Relaxed structures from a DFT study of the D023 Al3Zr(114) / 7.7 O atoms per nm² / D023 Al3Zr(114) junction

They can include metastable forms and reference structures, such as a clean host or a free molecule. Learned potentials proposed many of the starting structures, and made any amorphous part.

The stack (Al120O9Zr40), relaxed in r2SCAN under constraints:
169
Lattice="10.6865 0 0 2.9968 10.9143 0 0 0 35" pbc="T T F"
Zr 3.944 4.786 6.5
Zr 5.442 10.243 6.5
Al 5.217 0.035 6.559
Zr 7.989 0.741 6.619
Al 10.935 1.399 6.559
Al 3.1 2.083 6.564
Al 5.966 2.763 6.559
Al 8.832 3.443 6.555
Al 11.684 4.128 6.559
Al 6.716 5.492 6.559
Zr 9.487 6.198 6.619
Al 12.433 6.856 6.559
Al 4.599 7.54 6.564
Al 7.465 8.22 6.559
Al 10.331 8.901 6.555
Al 13.183 9.585 6.559
Al 9.581 0.303 8.919
Al 1.747 0.987 8.924
Zr 4.693 1.646 8.865
Al 7.465 2.352 8.924
Al 2.496 3.716 8.924
Al 5.348 4.4 8.929
Al 8.214 5.08 8.924
Al 11.08 5.761 8.919
Al 3.245 6.445 8.924
Zr 6.191 7.103 8.865
Al 8.963 7.809 8.924
Al 3.994 9.173 8.924
Al 6.846 9.857 8.929
Al 9.712 10.538 8.924
Zr 10.237 3.058 8.983
Zr 11.735 8.515 8.983
Zr 6.945 3.955 11.223
Zr 8.458 9.424 11.247
Al 3.267 0.58 11.299
Al 6.094 1.259 11.31
Al 8.982 1.929 11.288
Al 1.181 2.61 11.264
Al 4.006 3.3 11.298
Al 9.727 4.653 11.251
Al 4.737 6.04 11.266
Al 7.584 6.726 11.256
Al 10.496 7.414 11.284
Al 2.646 8.083 11.284
Al 5.501 8.767 11.284
Al 11.232 10.122 11.3
Zr 1.806 5.38 11.38
Zr 3.316 10.824 11.375
Zr 9.172 6.274 13.495
Zr 7.714 0.811 13.624
Al 10.506 1.476 13.648
Al 8.329 3.57 13.616
Al 11.215 4.237 13.587
Al 6.214 5.636 13.566
Al 6.993 8.352 13.642
Al 4.774 0.159 13.698
Al 5.514 2.882 13.689
Al 3.423 4.921 13.689
Al 11.978 6.975 13.714
Al 9.881 9.022 13.694
Al 12.737 9.708 13.664
Al 4.959 10.404 13.695
Zr 2.56 2.249 13.794
Zr 4.079 7.714 13.753
Zr 9.947 3.095 15.847
Al 7.592 5.214 15.805
Al 10.331 5.932 15.929
Al 8.494 7.995 15.934
Al 3.01 6.544 15.965
Zr 11.537 8.668 16.017
Al 9.198 0.427 16.092
Al 4.244 1.736 16.099
Al 7 2.384 16.082
Al 5.692 7.256 16.13
Al 3.622 9.396 16.054
Al 9.293 10.651 16.095
Al 1.358 1.113 16.165
Al 2.174 3.743 16.188
Zr 4.872 4.517 16.228
Zr 6.376 9.976 16.206
O 11.455 4.787 16.755
O 9.031 4.912 16.853
O 9.985 7.37 17.002
O 1.972 7.144 17.278
O 9.961 2.817 18.016
Al 9.442 4.552 18.529
Zr 3.093 10.794 18.54
Al 2.835 0.625 18.604
Al 3.616 3.283 18.589
Zr 1.911 5.425 18.583
Zr 7.014 6.964 18.633
Al 5.034 8.854 18.556
Al 10.844 10.279 18.6
Zr 5.562 1.309 18.663
Al 8.477 1.919 18.656
Al 0.935 2.678 18.732
Al 6.304 4.043 18.717
Al 4.519 6.064 18.712
Al 7.89 9.57 18.66
Al 9.9 7.7 18.787
Al 12.852 8.243 18.752
O 8.034 3.715 19.131
O 9.006 6.157 19.201
O 11.476 7.081 19.385
O 10.947 4.42 19.455
Al 7.275 0.905 21.032
Zr 3.936 7.695 20.987
Al 6.645 8.423 21.04
Al 4.398 0.226 21.061
Al 10.14 1.538 21.131
Zr 2.465 2.188 21.058
Al 5.168 2.936 21.065
Al 5.953 5.68 21.071
Al 8.683 6.397 21.081
Al 12.375 9.794 21.116
Al 4.5 10.451 21.06
Al 3.073 4.992 21.162
Al 11.708 7.103 21.233
Zr 9.391 9.21 21.168
Zr 7.9 3.569 21.319
Al 10.977 4.203 21.288
Zr 4.691 4.543 23.397
Zr 6.151 9.995 23.363
Zr 8.683 0.5 23.54
Al 0.961 1.152 23.486
Al 3.798 1.836 23.524
Al 6.641 2.486 23.52
Al 9.547 3.184 23.534
Al 1.762 3.873 23.532
Al 7.426 5.26 23.512
Zr 10.205 5.951 23.478
Al 2.502 6.618 23.52
Al 5.312 7.307 23.491
Al 8.166 7.988 23.475
Al 11.019 8.675 23.48
Al 3.204 9.336 23.481
Al 8.905 10.714 23.485
Al 10.311 0.053 25.846
Zr 5.422 1.396 25.791
Al 11.809 5.51 25.846
Zr 6.921 6.853 25.791
Al 2.476 0.737 25.85
Al 8.194 2.102 25.85
Zr 10.966 2.808 25.91
Al 3.225 3.466 25.85
Al 6.077 4.15 25.855
Al 8.943 4.83 25.85
Al 3.975 6.194 25.85
Al 9.693 7.559 25.85
Zr 12.464 8.265 25.91
Al 4.724 8.923 25.85
Al 7.576 9.607 25.855
Al 10.442 10.287 25.85
Al 3.975 0.326 28.215
Al 6.827 1.01 28.22
Al 9.693 1.69 28.215
Al 1.872 2.37 28.21
Al 4.724 3.054 28.215
Zr 7.67 3.713 28.156
Al 10.442 4.419 28.215
Al 5.473 5.783 28.215
Al 8.325 6.467 28.22
Al 11.191 7.147 28.215
Al 3.37 7.828 28.21
Al 6.222 8.512 28.215
Zr 9.168 9.17 28.156
Al 11.94 9.876 28.215
Zr 2.527 5.125 28.274
Zr 4.026 10.582 28.274

The stack (Al120O9Zr40), relaxed in r2SCAN under constraints:
169
Lattice="10.6865 0 0 2.9968 10.9143 0 0 0 35" pbc="T T F"
Zr 3.944 4.786 6.5
Zr 5.442 10.243 6.5
Al 5.217 0.035 6.559
Zr 7.989 0.741 6.619
Al 10.935 1.399 6.559
Al 3.1 2.083 6.564
Al 5.966 2.763 6.559
Al 8.832 3.443 6.555
Al 11.684 4.128 6.559
Al 6.716 5.492 6.559
Zr 9.487 6.198 6.619
Al 12.433 6.856 6.559
Al 4.599 7.54 6.564
Al 7.465 8.22 6.559
Al 10.331 8.901 6.555
Al 13.183 9.585 6.559
Al 9.581 0.303 8.919
Al 1.747 0.987 8.924
Zr 4.693 1.646 8.865
Al 7.465 2.352 8.924
Al 2.496 3.716 8.924
Al 5.348 4.4 8.929
Al 8.214 5.08 8.924
Al 11.08 5.761 8.919
Al 3.245 6.445 8.924
Zr 6.191 7.103 8.865
Al 8.963 7.809 8.924
Al 3.994 9.173 8.924
Al 6.846 9.857 8.929
Al 9.712 10.538 8.924
Zr 10.237 3.058 8.983
Zr 11.735 8.515 8.983
Zr 8.464 9.407 11.224
Al 3.262 0.576 11.283
Al 6.128 1.239 11.264
Al 8.987 1.925 11.27
Al 1.167 2.611 11.269
Al 3.979 3.303 11.256
Zr 6.949 3.964 11.285
Al 9.721 4.676 11.281
Al 4.741 6.047 11.266
Al 7.618 6.72 11.294
Al 10.493 7.394 11.279
Al 2.67 8.07 11.268
Al 5.514 8.76 11.296
Al 11.25 10.089 11.269
Zr 1.799 5.373 11.383
Zr 3.314 10.831 11.391
Zr 7.762 0.709 13.526
Al 5.466 2.83 13.514
Al 4.763 0.127 13.606
Al 11.22 4.255 13.649
Al 3.453 4.928 13.612
Al 6.247 5.731 13.623
Zr 9.267 6.333 13.598
Al 9.97 8.976 13.605
Al 10.501 1.493 13.67
Al 8.424 3.547 13.68
Al 12.008 6.97 13.708
Zr 4.032 7.722 13.745
Al 7.03 8.365 13.699
Al 12.761 9.681 13.693
Al 4.957 10.379 13.696
Zr 2.518 2.229 13.774
O 5.619 2.962 15.334
O 8.065 3.618 15.547
O 6.291 5.653 15.567
Al 9.363 10.392 15.822
Al 4.267 1.754 15.998
Al 7.09 2.161 16.03
Zr 10.135 3.057 15.971
Al 1.965 3.941 16.039
Al 8.024 5.358 15.99
Al 9.198 0.361 16.073
Al 10.709 5.907 16.094
Al 5.599 7.323 16.132
Zr 11.506 8.581 16.075
Al 3.562 9.316 16.132
Al 1.401 1.094 16.205
Zr 4.598 4.584 16.231
Al 2.805 6.654 16.176
Al 8.541 8.003 16.207
Zr 6.293 9.953 16.226
O 5.776 0.914 16.663
O 4.405 2.834 17.489
O 7.126 2.593 17.82
O 8.001 5.118 17.774
O 9.701 3.162 18.112
O 5.56 5.15 18.13
Zr 1.568 5.486 18.541
Zr 3.059 10.817 18.546
Al 0.753 2.68 18.581
Al 4.2 6.237 18.628
Al 10.059 7.553 18.643
Al 5.043 8.82 18.597
Al 2.796 0.527 18.72
Al 12.835 8.208 18.654
Al 7.889 9.531 18.689
Al 10.817 10.173 18.682
Zr 5.552 1.32 18.804
Al 8.565 1.919 18.848
Al 3.399 3.452 18.809
Al 6.811 4.072 18.808
Zr 7.116 6.897 18.778
Al 9.458 4.831 18.853
Zr 2.318 2.248 20.999
Zr 3.832 7.725 20.981
Al 4.335 0.246 21.118
Al 7.189 0.951 21.105
Al 10.083 1.614 21.107
Al 5.09 3.014 21.083
Al 10.84 4.341 21.137
Al 2.943 5.055 21.094
Al 8.7 6.405 21.082
Al 11.561 7.08 21.07
Al 6.581 8.479 21.07
Zr 9.369 9.145 21.141
Al 12.315 9.793 21.06
Al 4.433 10.475 21.074
Al 5.875 5.755 21.162
Zr 7.881 3.706 21.279
Zr 4.58 4.595 23.388
Al 10.988 8.703 23.443
Zr 6.072 10.049 23.385
Zr 8.62 0.543 23.52
Al 0.887 1.197 23.472
Al 3.734 1.887 23.482
Al 6.582 2.56 23.491
Al 9.498 3.245 23.498
Al 1.637 3.933 23.48
Al 7.344 5.315 23.509
Zr 10.119 6.016 23.52
Al 2.382 6.668 23.468
Al 5.217 7.356 23.491
Al 8.085 8.031 23.456
Al 3.127 9.384 23.468
Al 8.844 10.752 23.467
Al 10.229 0.109 25.831
Al 2.394 0.793 25.836
Zr 5.34 1.451 25.777
Al 8.112 2.158 25.836
Al 3.143 3.522 25.836
Al 5.995 4.206 25.841
Al 8.861 4.886 25.836
Al 11.727 5.566 25.831
Al 3.893 6.25 25.836
Zr 6.839 6.909 25.777
Al 9.61 7.615 25.836
Al 4.642 8.979 25.836
Al 7.494 9.663 25.841
Al 10.36 10.343 25.836
Zr 10.884 2.864 25.895
Zr 12.382 8.321 25.895
Zr 7.588 3.769 28.141
Zr 9.086 9.226 28.141
Al 3.893 0.382 28.201
Al 6.745 1.066 28.205
Al 9.61 1.746 28.201
Al 1.79 2.426 28.196
Al 4.642 3.11 28.201
Al 10.36 4.475 28.201
Al 5.391 5.839 28.201
Al 8.243 6.523 28.205
Al 11.109 7.203 28.201
Al 3.288 7.883 28.196
Al 6.14 8.568 28.201
Al 11.858 9.932 28.201
Zr 2.445 5.181 28.26
Zr 3.943 10.638 28.26

The stack (Al120O9Zr40), relaxed in r2SCAN under constraints:
169
Lattice="10.6865 0 0 2.9968 10.9143 0 0 0 35" pbc="T T F"
Zr 3.944 4.786 6.5
Zr 5.442 10.243 6.5
Al 5.217 0.035 6.559
Zr 7.989 0.741 6.619
Al 10.935 1.399 6.559
Al 3.1 2.083 6.564
Al 5.966 2.763 6.559
Al 8.832 3.443 6.555
Al 11.684 4.128 6.559
Al 6.716 5.492 6.559
Zr 9.487 6.198 6.619
Al 12.433 6.856 6.559
Al 4.599 7.54 6.564
Al 7.465 8.22 6.559
Al 10.331 8.901 6.555
Al 13.183 9.585 6.559
Al 9.581 0.303 8.919
Al 1.747 0.987 8.924
Zr 4.693 1.646 8.865
Al 7.465 2.352 8.924
Al 2.496 3.716 8.924
Al 5.348 4.4 8.929
Al 8.214 5.08 8.924
Al 11.08 5.761 8.919
Al 3.245 6.445 8.924
Zr 6.191 7.103 8.865
Al 8.963 7.809 8.924
Al 3.994 9.173 8.924
Al 6.846 9.857 8.929
Al 9.712 10.538 8.924
Zr 10.237 3.058 8.983
Zr 11.735 8.515 8.983
Zr 8.465 9.406 11.22
Al 3.255 0.577 11.272
Al 6.126 1.241 11.266
Al 8.984 1.922 11.273
Al 1.161 2.612 11.264
Al 3.978 3.299 11.25
Zr 6.946 3.965 11.286
Al 9.723 4.677 11.276
Al 4.743 6.049 11.266
Al 7.617 6.719 11.291
Al 10.496 7.396 11.28
Al 2.671 8.071 11.269
Al 5.513 8.762 11.3
Al 11.25 10.088 11.272
Zr 1.8 5.373 11.383
Zr 3.313 10.831 11.397
Zr 7.749 0.704 13.547
Al 5.45 2.845 13.525
Al 4.759 0.134 13.552
Al 11.219 4.258 13.64
Al 3.462 4.928 13.608
Al 6.244 5.731 13.622
Zr 9.269 6.337 13.588
Al 9.948 8.975 13.615
Al 10.497 1.488 13.673
Al 8.445 3.548 13.655
Al 12.009 6.975 13.704
Al 7.047 8.372 13.707
Al 12.762 9.679 13.696
Al 4.961 10.377 13.714
Zr 2.51 2.23 13.764
Zr 4.038 7.726 13.755
O 5.621 2.91 15.369
O 8.086 3.651 15.518
O 6.294 5.653 15.561
Al 9.42 10.437 15.834
Al 4.174 1.84 15.949
Al 7.158 2.187 15.928
Zr 10.15 3.06 15.967
Al 1.966 3.947 16.024
Al 8.025 5.378 15.999
Al 9.22 0.35 16.083
Al 10.702 5.908 16.089
Al 5.616 7.331 16.14
Zr 11.502 8.576 16.075
Al 3.576 9.318 16.126
Al 1.41 1.083 16.224
Zr 4.595 4.591 16.233
Al 2.805 6.655 16.181
Al 8.561 8.001 16.21
Zr 6.382 10.01 16.261
O 5.298 0.627 16.649
O 4.367 2.817 17.487
O 7.051 2.455 17.725
O 7.963 5.042 17.765
O 9.653 3.106 18.1
O 5.539 5.1 18.142
Zr 1.537 5.445 18.532
Al 11.392 2.64 18.595
Al 4.177 6.199 18.623
Al 5.026 8.779 18.584
Zr 3.02 10.769 18.555
Al 10.029 7.493 18.653
Al 12.793 8.169 18.662
Al 10.752 10.122 18.668
Al 2.725 0.489 18.775
Zr 5.478 1.242 18.77
Al 8.517 1.845 18.813
Al 3.355 3.404 18.807
Al 6.77 3.963 18.759
Al 9.419 4.772 18.849
Zr 7.088 6.823 18.784
Al 7.837 9.46 18.77
Zr 2.277 2.203 21.008
Zr 3.795 7.674 20.977
Al 4.298 0.19 21.122
Al 7.14 0.887 21.083
Al 10.037 1.557 21.098
Al 5.048 2.95 21.066
Al 10.797 4.285 21.132
Al 2.907 5.005 21.087
Al 8.66 6.336 21.084
Al 11.525 7.02 21.069
Al 6.545 8.412 21.079
Al 12.274 9.738 21.061
Al 4.391 10.425 21.079
Zr 7.831 3.635 21.249
Al 5.834 5.693 21.157
Zr 9.335 9.077 21.156
Zr 4.537 4.535 23.38
Al 10.948 8.642 23.443
Zr 6.03 9.991 23.383
Zr 8.576 0.484 23.509
Al 0.842 1.14 23.467
Al 3.694 1.829 23.477
Al 6.538 2.499 23.476
Al 9.451 3.184 23.485
Al 1.594 3.875 23.474
Al 7.303 5.251 23.497
Zr 10.078 5.953 23.516
Al 2.342 6.61 23.463
Al 5.175 7.296 23.485
Al 8.042 7.968 23.455
Al 3.085 9.325 23.464
Al 8.801 10.694 23.463
Al 10.186 0.05 25.823
Al 2.352 0.734 25.828
Zr 5.298 1.393 25.768
Al 8.069 2.099 25.828
Al 3.101 3.463 25.828
Al 5.953 4.147 25.832
Al 8.819 4.827 25.828
Al 11.684 5.507 25.823
Al 3.85 6.191 25.828
Zr 6.796 6.85 25.768
Al 9.568 7.556 25.828
Al 4.599 8.92 25.828
Al 7.451 9.604 25.832
Al 10.317 10.284 25.828
Zr 10.841 2.805 25.887
Zr 12.34 8.262 25.887
Zr 7.545 3.71 28.133
Zr 9.044 9.167 28.133
Al 3.85 0.323 28.192
Al 6.702 1.007 28.197
Al 9.568 1.687 28.192
Al 1.747 2.367 28.188
Al 4.599 3.051 28.192
Al 10.317 4.416 28.192
Al 5.348 5.78 28.192
Al 8.2 6.464 28.197
Al 11.066 7.144 28.192
Al 3.246 7.825 28.188
Al 6.098 8.509 28.192
Al 11.815 9.873 28.192
Zr 2.402 5.122 28.252
Zr 3.901 10.579 28.252

The stack (Al120O9Zr40), relaxed in r2SCAN under constraints:
169
Lattice="10.6865 0 0 2.9968 10.9143 0 0 0 35" pbc="T T F"
Zr 3.944 4.786 6.5
Zr 5.442 10.243 6.5
Al 5.217 0.035 6.559
Zr 7.989 0.741 6.619
Al 10.935 1.399 6.559
Al 3.1 2.083 6.564
Al 5.966 2.763 6.559
Al 8.832 3.443 6.555
Al 11.684 4.128 6.559
Al 6.716 5.492 6.559
Zr 9.487 6.198 6.619
Al 12.433 6.856 6.559
Al 4.599 7.54 6.564
Al 7.465 8.22 6.559
Al 10.331 8.901 6.555
Al 13.183 9.585 6.559
Al 9.581 0.303 8.919
Al 1.747 0.987 8.924
Zr 4.693 1.646 8.865
Al 7.465 2.352 8.924
Al 2.496 3.716 8.924
Al 5.348 4.4 8.929
Al 8.214 5.08 8.924
Al 11.08 5.761 8.919
Al 3.245 6.445 8.924
Zr 6.191 7.103 8.865
Al 8.963 7.809 8.924
Al 3.994 9.173 8.924
Al 6.846 9.857 8.929
Al 9.712 10.538 8.924
Zr 10.237 3.058 8.983
Zr 11.735 8.515 8.983
Zr 6.957 3.955 11.235
Zr 8.45 9.419 11.243
Al 3.264 0.567 11.295
Al 6.094 1.259 11.309
Al 8.979 1.923 11.286
Al 1.165 2.61 11.269
Al 4.012 3.296 11.293
Al 9.737 4.64 11.275
Al 4.741 6.03 11.277
Al 7.581 6.721 11.256
Al 10.483 7.404 11.26
Al 2.654 8.074 11.275
Al 5.487 8.753 11.275
Al 11.233 10.113 11.303
Zr 1.807 5.369 11.378
Zr 3.313 10.821 11.375
Zr 9.171 6.299 13.502
Zr 7.708 0.813 13.618
Al 10.497 1.496 13.629
Al 8.387 3.558 13.643
Al 6.219 5.626 13.599
Al 11.962 7.035 13.602
Al 6.96 8.356 13.608
Al 4.772 0.155 13.695
Al 5.526 2.878 13.69
Al 11.251 4.275 13.679
Al 3.434 4.93 13.692
Al 9.861 9.041 13.684
Al 12.748 9.723 13.688
Al 4.929 10.364 13.697
Zr 2.569 2.202 13.755
Zr 4.042 7.684 13.777
Al 7.697 5.158 15.84
Zr 10.009 3.018 15.932
Al 10.33 6.066 15.928
Al 8.406 8.039 15.885
Al 1.316 0.981 16.048
Al 2.285 3.733 15.984
Zr 11.461 8.643 15.987
Al 9.165 0.38 16.072
Al 4.238 1.755 16.107
Al 7.003 2.413 16.072
Al 2.974 6.585 16.124
Al 5.712 7.26 16.116
Al 9.277 10.69 16.1
Zr 4.9 4.546 16.236
Al 3.556 9.27 16.17
Zr 6.355 9.98 16.207
O 11.936 6.382 16.64
O 9.285 4.929 16.872
O 9.769 7.522 17.016
O 11.734 3.849 17.245
O 9.782 2.718 18.112
Al 2.805 0.755 18.547
Zr 1.862 5.387 18.527
Zr 3.057 10.913 18.539
Al 9.347 4.585 18.585
Al 4.377 6.308 18.559
Al 2.299 8.265 18.645
Al 5.036 8.997 18.625
Al 10.826 10.323 18.586
Zr 5.559 1.366 18.674
Al 0.795 2.781 18.748
Al 3.732 3.39 18.694
Zr 6.966 7.05 18.666
Al 7.837 9.652 18.68
Al 8.328 1.954 18.809
Al 6.233 4.214 18.764
Al 9.907 7.755 18.806
O 7.929 3.79 19.163
O 8.961 6.226 19.19
O 11.557 7.132 19.21
O 10.834 4.484 19.485
Zr 2.404 2.296 21.011
Zr 3.904 7.803 21.017
Al 4.343 0.311 21.059
Al 7.193 0.982 21.091
Al 5.12 3.015 21.093
Al 3.022 5.09 21.148
Al 5.886 5.779 21.062
Al 8.655 6.48 21.078
Al 11.667 7.207 21.145
Al 6.606 8.508 21.067
Zr 9.36 9.272 21.146
Al 12.332 9.873 21.076
Al 4.45 10.558 21.069
Al 10.083 1.626 21.178
Al 10.926 4.304 21.308
Zr 7.842 3.662 21.355
Zr 4.639 4.644 23.399
Zr 6.106 10.09 23.37
Al 0.921 1.248 23.494
Al 3.75 1.929 23.517
Al 6.586 2.576 23.539
Al 9.501 3.28 23.549
Al 1.713 3.966 23.535
Al 7.375 5.358 23.522
Zr 10.162 6.043 23.482
Al 2.443 6.717 23.507
Al 5.261 7.403 23.503
Al 8.128 8.081 23.478
Al 10.988 8.759 23.472
Al 3.155 9.435 23.48
Al 8.858 10.801 23.487
Zr 8.637 0.589 23.552
Zr 5.375 1.489 25.796
Zr 6.873 6.946 25.796
Al 10.263 0.146 25.851
Al 2.429 0.83 25.856
Al 8.147 2.195 25.856
Zr 10.918 2.901 25.915
Al 3.178 3.559 25.856
Al 6.03 4.243 25.86
Al 8.896 4.923 25.856
Al 11.762 5.604 25.851
Al 3.927 6.288 25.856
Al 9.645 7.652 25.856
Zr 12.417 8.358 25.915
Al 4.676 9.016 25.856
Al 7.528 9.7 25.86
Al 10.394 10.38 25.856
Al 3.927 0.419 28.22
Al 6.779 1.103 28.225
Al 9.645 1.783 28.22
Al 1.824 2.464 28.216
Al 4.676 3.148 28.22
Zr 7.622 3.806 28.161
Al 10.394 4.512 28.22
Al 5.426 5.876 28.22
Al 8.278 6.56 28.225
Al 11.143 7.24 28.22
Al 3.323 7.921 28.216
Al 6.175 8.605 28.22
Zr 9.121 9.263 28.161
Al 11.893 9.969 28.22
Zr 2.48 5.218 28.28
Zr 3.978 10.675 28.28

The stack (Al120O9Zr40), relaxed in r2SCAN under constraints:
169
Lattice="10.6865 0 0 2.9968 10.9143 0 0 0 35" pbc="T T F"
Zr 3.944 4.786 6.5
Zr 5.442 10.243 6.5
Al 5.217 0.035 6.559
Zr 7.989 0.741 6.619
Al 10.935 1.399 6.559
Al 3.1 2.083 6.564
Al 5.966 2.763 6.559
Al 8.832 3.443 6.555
Al 11.684 4.128 6.559
Al 6.716 5.492 6.559
Zr 9.487 6.198 6.619
Al 12.433 6.856 6.559
Al 4.599 7.54 6.564
Al 7.465 8.22 6.559
Al 10.331 8.901 6.555
Al 13.183 9.585 6.559
Al 9.581 0.303 8.919
Al 1.747 0.987 8.924
Zr 4.693 1.646 8.865
Al 7.465 2.352 8.924
Al 2.496 3.716 8.924
Al 5.348 4.4 8.929
Al 8.214 5.08 8.924
Al 11.08 5.761 8.919
Al 3.245 6.445 8.924
Zr 6.191 7.103 8.865
Al 8.963 7.809 8.924
Al 3.994 9.173 8.924
Al 6.846 9.857 8.929
Al 9.712 10.538 8.924
Zr 10.237 3.058 8.983
Zr 11.735 8.515 8.983
Zr 6.963 3.955 11.226
Zr 8.436 9.413 11.213
Al 11.227 10.122 11.249
Al 3.262 0.58 11.301
Al 6.095 1.261 11.293
Al 9.002 1.94 11.3
Al 1.162 2.626 11.29
Al 3.999 3.303 11.276
Al 9.733 4.665 11.295
Al 4.762 6.035 11.283
Al 7.586 6.712 11.317
Al 10.468 7.387 11.293
Al 2.685 8.072 11.25
Al 5.509 8.761 11.286
Zr 1.804 5.376 11.364
Zr 3.324 10.841 11.365
Al 12.763 9.653 13.517
Zr 7.712 0.726 13.58
Al 5.472 2.894 13.605
Al 8.468 3.509 13.62
Al 3.406 4.951 13.641
Al 9.832 8.963 13.565
Al 4.747 0.159 13.687
Al 11.273 4.267 13.657
Al 6.264 5.631 13.654
Zr 9.194 6.237 13.656
Al 11.978 6.963 13.658
Al 6.986 8.356 13.665
Al 4.915 10.401 13.697
Al 10.49 1.485 13.768
Zr 2.562 2.26 13.789
Zr 4.055 7.682 13.759
Al 7.022 2.651 15.779
Zr 11.445 8.712 15.839
O 10.709 10.896 15.766
Zr 10.182 3.311 16.048
Al 8.533 8.031 16.034
Al 2.14 3.938 16.125
Zr 4.744 4.74 16.088
Al 5.785 7.303 16.11
Al 3.723 9.199 16.104
Al 1.379 1.218 16.187
Al 4.102 1.886 16.223
Al 7.928 5.458 16.195
Al 10.716 6.018 16.155
Al 2.787 6.69 16.173
Zr 6.264 10.036 16.198
Al 9 10.74 16.24
Al 9.188 0.68 16.422
O 5.862 1.637 16.694
O 6.755 4.143 16.696
O 12.994 10.057 16.699
O 8.467 2.288 16.771
O 11.276 8.8 18.072
O 9.329 10.557 18.054
O 8.806 0.561 18.331
Al 6.366 4.378 18.512
Al 2.929 0.76 18.614
Al 8.905 2.343 18.623
Al 0.866 2.788 18.588
Al 3.686 3.504 18.618
Al 9.485 5.009 18.618
Zr 1.665 5.431 18.553
Al 4.373 6.25 18.555
Al 2.256 8.158 18.632
Al 5.113 8.912 18.606
Zr 0.238 0.045 18.672
Zr 7.177 7 18.713
Al 10.094 7.528 18.74
Al 7.883 9.626 18.727
Zr 5.635 1.515 18.951
O 7.264 2.915 18.96
Al 10.784 10.222 19.076
Zr 2.363 2.327 20.99
Al 10.86 4.379 21.043
Al 5.882 5.735 21.036
Zr 3.885 7.762 20.986
Al 4.338 0.27 21.121
Al 10.123 1.668 21.135
Zr 7.888 3.678 21.115
Al 2.981 5.089 21.093
Al 8.717 6.41 21.08
Al 11.609 7.099 21.075
Al 6.627 8.457 21.1
Al 4.537 10.525 21.107
Al 5.059 3.066 21.2
Al 12.421 9.797 21.225
Al 7.148 0.94 21.295
Zr 9.395 9.144 21.274
Zr 4.598 4.643 23.409
Zr 6.122 10.072 23.398
Al 0.919 1.242 23.494
Al 3.728 1.939 23.517
Al 6.641 2.628 23.511
Al 9.518 3.273 23.458
Al 1.656 3.966 23.479
Al 7.377 5.329 23.456
Zr 10.151 6.019 23.519
Al 2.418 6.694 23.476
Al 5.264 7.38 23.491
Al 8.125 8.035 23.502
Al 11.033 8.711 23.503
Al 3.189 9.415 23.508
Al 8.873 10.783 23.525
Zr 8.667 0.567 23.582
Al 10.265 0.131 25.847
Zr 5.377 1.473 25.793
Al 11.764 5.588 25.847
Zr 6.875 6.93 25.793
Al 2.431 0.815 25.852
Al 8.149 2.179 25.852
Zr 10.92 2.885 25.912
Al 3.18 3.543 25.852
Al 6.032 4.227 25.857
Al 8.898 4.907 25.852
Al 3.929 6.272 25.852
Al 9.647 7.636 25.852
Zr 12.419 8.342 25.912
Al 4.678 9 25.852
Al 7.53 9.684 25.857
Al 10.396 10.365 25.852
Al 3.929 0.403 28.217
Al 6.781 1.087 28.222
Al 9.647 1.767 28.217
Al 1.826 2.448 28.212
Al 4.678 3.132 28.217
Zr 7.624 3.79 28.158
Al 10.396 4.496 28.217
Al 5.428 5.86 28.217
Al 8.28 6.544 28.222
Al 11.145 7.225 28.217
Al 3.325 7.905 28.212
Al 6.177 8.589 28.217
Zr 9.123 9.247 28.158
Al 11.895 9.953 28.217
Zr 2.482 5.202 28.276
Zr 3.98 10.659 28.276
